Relaxed structures: I4/mmm Ba2SnO4(001) on I-42d AgInTe2(001)

5 cells of Ba2SnO4(001) on 2 of AgInTe2(001), with [120] along [110]; the film is strained by −0.9% and −0.9% in the plane and +0.8% along its normal. The learned potential PET-MAD placed the film on the substrate, for up to three pairs of terminations. DFT then relaxed up to 6 Å on each side of the interface, with the rest of the substrate held and the rest of the film rigid, and the same atoms of each slab alone.

The interface (14 Ag, 30 Ba, 14 In, 60 O, 15 Sn and 28 Te atoms), relaxed in r2SCAN+rVV10:
161
Lattice="6.4964 6.4964 0 -6.4964 6.4964 0 0 0 56" pbc="T T F"
Te -1.902 5.431 6.592
Te 4.595 5.431 6.592
Ag -2.347 3.596 8.456
Ag -2.347 10.092 8.456
In -0.509 6.089 8.753
In 5.988 6.089 8.753
Te 1.646 4.731 9.897
Te 1.646 11.228 9.897
Te -1.735 8.142 10.215
Te 4.761 8.142 10.215
In 0.046 3.262 11.685
Ag -3.434 6.338 11.654
Ag 3.062 6.338 11.654
In 0.046 9.759 11.685
Te -1.624 4.9 13.25
Te 4.872 4.9 13.25
Te -4.872 8.093 13.25
Te 1.624 8.093 13.25
Ag 0 0 14.836
In -3.248 3.248 14.836
In 3.248 3.248 14.836
Ag 0 6.496 14.836
Te -1.596 1.624 16.422
Te 1.596 4.872 16.422
Te -1.596 8.12 16.422
Te 1.596 11.369 16.422
Ag 0 3.248 18.009
In -3.248 6.496 18.009
In 3.248 6.496 18.009
Ag 0 9.745 18.009
Te 1.624 1.652 19.595
Te -1.624 4.845 19.595
Te 1.624 8.148 19.595
Te -1.624 11.341 19.595
In 0 0 21.181
Ag -3.248 3.248 21.181
Ag 3.248 3.248 21.181
In 0 6.496 21.181
Te -4.845 4.872 22.768
Te 1.652 4.872 22.768
Te -1.652 8.12 22.768
Te 4.845 8.12 22.768
In -0.009 9.717 24.325
In 0.03 3.181 24.384
Ag 3.387 6.366 24.352
Ag -3.243 6.496 24.424
Te 1.716 8.093 25.794
Te -1.477 4.961 26.01
Te -1.398 11.469 26.001
Te -4.743 8.223 26.107
In -3.835 3.879 27.137
In 2.682 4.212 27.277
Ag 0.574 6.12 27.449
Ag -5.695 5.992 27.493
Te 2.313 5.824 29.592
Te 1.412 10.691 29.579
O -0.202 1.234 31.941
O -1.493 5.1 31.948
Ba 5.017 5.084 31.943
O 2.412 6.513 31.861
Ba -0.247 7.67 31.931
O -2.784 8.932 31.942
Ba 3.752 9.017 31.938
O 1.008 10.239 31.907
Ba 1.037 3.705 31.993
Ba -4.042 6.47 31.991
O -3.464 4.441 33.94
O 3.04 4.463 33.896
O 0.466 5.747 33.944
O 4.333 7.028 33.939
O 1.749 8.342 33.939
O 0.456 12.229 33.946
Sn -0.207 1.184 33.974
O 1.746 1.85 34.013
O -0.867 3.137 34.007
Sn -1.5 5.095 33.973
Sn 2.394 6.4 33.969
O -2.14 7.049 34.02
Sn -2.796 9.004 33.971
O -0.843 9.652 33.975
Sn 1.099 10.288 33.986
Ba 1.098 3.797 35.925
Ba 4.991 5.096 35.925
Ba -4.099 6.394 35.927
Ba -0.202 7.693 35.924
Ba 3.699 8.99 35.924
O -0.221 1.163 36.048
O -1.498 5.091 36.048
O 2.398 6.391 36.043
O -2.8 9.04 36.047
O 1.11 10.285 36.055
O 1.097 3.796 38.566
O 4.994 5.095 38.566
O -4.101 6.394 38.566
O -0.203 7.693 38.566
O 3.695 8.993 38.566
Ba -0.202 1.197 38.682
Ba -1.501 5.095 38.682
Ba 2.397 6.394 38.682
Ba -2.8 8.993 38.682
Ba 1.097 10.292 38.682
O 1.746 1.847 40.649
O -0.853 3.147 40.648
Sn 1.097 3.796 40.649
O -3.451 4.446 40.649
O 3.045 4.447 40.648
Sn 4.994 5.095 40.649
O 0.447 5.745 40.649
Sn -4.1 6.394 40.649
O -2.152 7.045 40.648
O 4.344 7.044 40.649
Sn -0.203 7.694 40.649
O 1.746 8.345 40.648
Sn 3.695 8.993 40.649
O -0.853 9.643 40.649
O 0.447 12.242 40.648
Ba -0.202 1.197 42.615
Ba -1.501 5.095 42.615
Ba 2.397 6.394 42.615
Ba -2.8 8.993 42.615
Ba 1.098 10.292 42.615
O 1.097 3.796 42.732
O 4.995 5.095 42.732
O -4.1 6.394 42.732
O -0.202 7.694 42.732
O 3.696 8.993 42.732
O -0.198 1.197 45.248
O -1.497 5.095 45.248
O 2.4 6.394 45.248
O -2.797 8.993 45.248
O 1.101 10.292 45.248
Ba 1.098 3.792 45.366
Ba 4.996 5.091 45.366
Ba -4.099 6.391 45.366
Ba -0.201 7.69 45.366
Ba 3.697 8.989 45.366
Sn -0.2 1.196 47.328
O 1.749 1.846 47.326
O -0.851 3.144 47.327
O -3.448 4.445 47.326
O 3.046 4.444 47.327
Sn -1.499 5.094 47.328
O 0.449 5.744 47.326
Sn 2.399 6.393 47.328
O -2.151 7.042 47.327
O 4.347 7.043 47.326
O 1.747 8.341 47.327
Sn -2.799 8.991 47.328
O -0.85 9.642 47.326
Sn 1.099 10.291 47.328
O 0.448 12.239 47.327
Ba 1.1 3.795 49.29
Ba 4.998 5.094 49.29
Ba -4.097 6.393 49.29
Ba -0.199 7.693 49.29
Ba 3.699 8.992 49.29
O -0.2 1.197 49.376
O -1.499 5.095 49.376
O 2.398 6.394 49.376
O -2.799 8.993 49.376
O 1.099 10.292 49.376

The strained slab of I4/mmm Ba2SnO4(001) alone (30 Ba, 60 O and 15 Sn atoms), relaxed in r2SCAN+rVV10:
105
Lattice="6.4964 6.4964 0 -6.4964 6.4964 0 0 0 30.72" pbc="T T F"
O -0.201 1.198 6.625
O -1.499 5.096 6.626
O 2.396 6.398 6.626
O -2.799 8.989 6.626
O 1.099 10.287 6.627
Ba 1.099 3.796 6.728
Ba 5 5.094 6.728
Ba -4.093 6.396 6.728
Ba -0.197 7.694 6.728
Ba 3.697 8.991 6.728
Sn -0.199 1.197 8.675
O 1.749 1.846 8.678
O -0.849 3.146 8.678
O -3.448 4.445 8.678
O 3.049 4.446 8.675
Sn -1.499 5.095 8.676
O 0.45 5.744 8.68
Sn 2.399 6.394 8.676
O -2.148 7.044 8.681
O 4.348 7.044 8.678
O 1.749 8.344 8.683
Sn -2.798 8.993 8.675
O -0.849 9.643 8.679
Sn 1.1 10.292 8.676
O 0.45 12.241 8.676
Ba 1.101 3.796 10.646
Ba 4.998 5.095 10.646
Ba -4.098 6.394 10.646
Ba -0.2 7.693 10.646
Ba 3.7 8.993 10.646
O -0.199 1.196 10.755
O -1.499 5.094 10.756
O 2.4 6.392 10.756
O -2.799 8.995 10.755
O 1.099 10.295 10.756
O 1.101 3.796 13.278
O 4.998 5.095 13.278
O -4.097 6.394 13.278
O -0.199 7.694 13.278
O 3.699 8.993 13.278
Ba -0.198 1.197 13.394
Ba -1.497 5.095 13.394
Ba 2.401 6.394 13.394
Ba -2.796 8.993 13.394
Ba 1.101 10.292 13.394
O 1.75 1.847 15.361
O -0.849 3.148 15.36
Sn 1.101 3.796 15.36
O -3.447 4.446 15.361
O 3.049 4.447 15.36
Sn 4.998 5.095 15.36
O 0.451 5.745 15.361
Sn -4.096 6.394 15.36
O -2.148 7.045 15.36
O 4.348 7.044 15.361
Sn -0.199 7.694 15.36
O 1.75 8.345 15.36
Sn 3.699 8.993 15.36
O -0.849 9.643 15.361
O 0.451 12.243 15.36
Ba -0.198 1.197 17.327
Ba -1.497 5.095 17.327
Ba 2.401 6.395 17.327
Ba -2.796 8.993 17.327
Ba 1.102 10.292 17.327
O 1.101 3.796 17.443
O 4.999 5.095 17.443
O -4.096 6.394 17.443
O -0.198 7.694 17.443
O 3.7 8.993 17.443
O -0.194 1.197 19.96
O -1.493 5.095 19.96
O 2.404 6.394 19.96
O -2.793 8.993 19.96
O 1.105 10.292 19.96
Ba 1.102 3.792 20.078
Ba 5 5.091 20.078
Ba -4.095 6.391 20.078
Ba -0.197 7.69 20.078
Ba 3.701 8.989 20.078
Sn -0.196 1.196 22.04
O 1.753 1.846 22.038
O -0.848 3.144 22.038
O -3.444 4.445 22.038
O 3.05 4.444 22.038
Sn -1.495 5.094 22.04
O 0.453 5.744 22.038
Sn 2.403 6.393 22.04
O -2.147 7.042 22.038
O 4.351 7.043 22.038
O 1.751 8.341 22.038
Sn -2.795 8.992 22.04
O -0.846 9.642 22.038
Sn 1.103 10.291 22.04
O 0.452 12.239 22.038
Ba 1.104 3.795 24.001
Ba 5.002 5.094 24.001
Ba -4.093 6.394 24.001
Ba -0.195 7.693 24.001
Ba 3.703 8.992 24.001
O -0.196 1.197 24.088
O -1.495 5.095 24.088
O 2.402 6.394 24.088
O -2.795 8.993 24.088
O 1.103 10.292 24.088
